Relaxed structures: Ta6RhSb

In Ta6RhSb, a fraction x of the Rh atoms was replaced by Au. Every composition used one cell of 16 atoms with 2 of these sites, and the atoms and the lattice relaxed.

Ta6RhSb (P-4m2), relaxed in r2SCAN:
{"group": "P-4m2", "cell": {"a": 5.206, "c": 10.43}, "sites": [["Rh", "2g", 0, 0.5, 0.6213], ["Sb", "2g", 0, 0.5, 0.1246], ["Ta", "1b", 0.5, 0.5, 0], ["Ta", "1c", 0.5, 0.5, 0.5], ["Ta", "2f", 0.5, 0.5, 0.2585], ["Ta", "4j", 0, 0.2469, 0.3795], ["Ta", "4j", 0, 0.2524, 0.8713]]}

Ta6RhSb (P-4m2), relaxed in PBEsol:
{"group": "P-4m2", "cell": {"a": 5.174, "c": 10.376}, "sites": [["Rh", "2g", 0, 0.5, 0.6216], ["Sb", "2g", 0, 0.5, 0.1241], ["Ta", "1b", 0.5, 0.5, 0], ["Ta", "1c", 0.5, 0.5, 0.5], ["Ta", "2f", 0.5, 0.5, 0.2581], ["Ta", "4j", 0, 0.2469, 0.3797], ["Ta", "4j", 0, 0.2526, 0.8706]]}

Ta6RhSb (P-4m2), relaxed in HSE06:
{"group": "P-4m2", "cell": {"a": 5.2, "c": 10.42}, "sites": [["Rh", "2g", 0, 0.5, 0.6208], ["Sb", "2g", 0, 0.5, 0.1249], ["Ta", "1b", 0.5, 0.5, 0], ["Ta", "1c", 0.5, 0.5, 0.5], ["Ta", "2f", 0.5, 0.5, 0.259], ["Ta", "4j", 0, 0.2466, 0.3795], ["Ta", "4j", 0, 0.252, 0.8721]]}

Ta12RhAuSb2 (Pmm2), relaxed in PBEsol:
{"group": "Pmm2", "cell": {"a": 5.195, "b": 5.195, "c": 10.394}, "sites": [["Au", "1a", 0, 0, 0.4984], ["Rh", "1d", 0.5, 0.5, 0.2535], ["Sb", "1a", 0, 0, 0.9987], ["Sb", "1d", 0.5, 0.5, 0.751], ["Ta", "1c", 0.5, 0, 0.133], ["Ta", "1c", 0.5, 0, 0.3726], ["Ta", "1c", 0.5, 0, 0.6178], ["Ta", "1c", 0.5, 0, 0.8756], ["Ta", "2f", 0.2501, 0.5, 0.4947], ["Ta", "2f", 0.2514, 0.5, 0.0045], ["Ta", "2g", 0, 0.2493, 0.7495], ["Ta", "2g", 0, 0.2543, 0.251]]}

Ta12RhAuSb2 (Pmm2), relaxed in HSE06:
{"group": "Pmm2", "cell": {"a": 5.223, "b": 5.227, "c": 10.44}, "sites": [["Au", "1a", 0, 0, 0.5033], ["Rh", "1d", 0.5, 0.5, 0.7433], ["Sb", "1a", 0, 0, 0.0011], ["Sb", "1d", 0.5, 0.5, 0.2488], ["Ta", "1b", 0, 0.5, 0.1248], ["Ta", "1b", 0, 0.5, 0.3832], ["Ta", "1b", 0, 0.5, 0.6275], ["Ta", "1b", 0, 0.5, 0.8664], ["Ta", "2e", 0.2502, 0, 0.2491], ["Ta", "2e", 0.2541, 0, 0.7506], ["Ta", "2h", 0.5, 0.2497, 0.5041], ["Ta", "2h", 0.5, 0.2501, 0.9969]]}

Ta6AuSb (P-4m2), relaxed in PBEsol:
{"group": "P-4m2", "cell": {"a": 5.214, "c": 10.415}, "sites": [["Au", "2g", 0, 0.5, 0.6237], ["Sb", "2g", 0, 0.5, 0.1236], ["Ta", "1b", 0.5, 0.5, 0], ["Ta", "1c", 0.5, 0.5, 0.5], ["Ta", "2f", 0.5, 0.5, 0.2565], ["Ta", "4j", 0, 0.2482, 0.3763], ["Ta", "4j", 0, 0.2494, 0.8742]]}

Ta6AuSb (P-4m2), relaxed in HSE06:
{"group": "P-4m2", "cell": {"a": 5.245, "c": 10.477}, "sites": [["Au", "2g", 0, 0.5, 0.6213], ["Sb", "2g", 0, 0.5, 0.1231], ["Ta", "1b", 0.5, 0.5, 0], ["Ta", "1c", 0.5, 0.5, 0.5], ["Ta", "2f", 0.5, 0.5, 0.2566], ["Ta", "4j", 0, 0.2484, 0.8755], ["Ta", "4j", 0, 0.2489, 0.3735]]}
